Relaxed structures: Au4Al with Pd on 2 of 16 Au sites and Ga on 1 of 4 Al sites

The cell and atoms relaxed within their starting symmetry. The learned potential PET-MAD chose the sites of any additives.

The crystal (Al3Au14GaPd2), relaxed in r2SCAN:
20
Lattice="6.9291 0.0406 0.0036 0.0409 6.9856 -0.0073 0.0036 -0.0072 6.9037" pbc="T T T"
Au 5.99 4.919 0.275
Au 0.502 0.466 0.44
Au 1.42 3.259 0.952
Al 5.649 2.289 1.271
Au 3.246 0.993 1.398
Au 3.772 4.423 2.079
Al 1.257 5.637 2.185
Au 5.598 6.736 2.507
Pd 6.466 3.994 2.972
Au 0.892 1.419 3.183
Au 4.467 2.111 3.714
Au 3.017 6.528 3.907
Au 2.082 3.778 4.349
Al 4.787 4.745 4.732
Au 0.249 5.987 4.82
Au 6.664 2.631 5.524
Ga 2.24 1.401 5.618
Au 4.859 0.288 5.986
Pd 3.972 3.039 6.424
Au 2.605 5.549 6.664
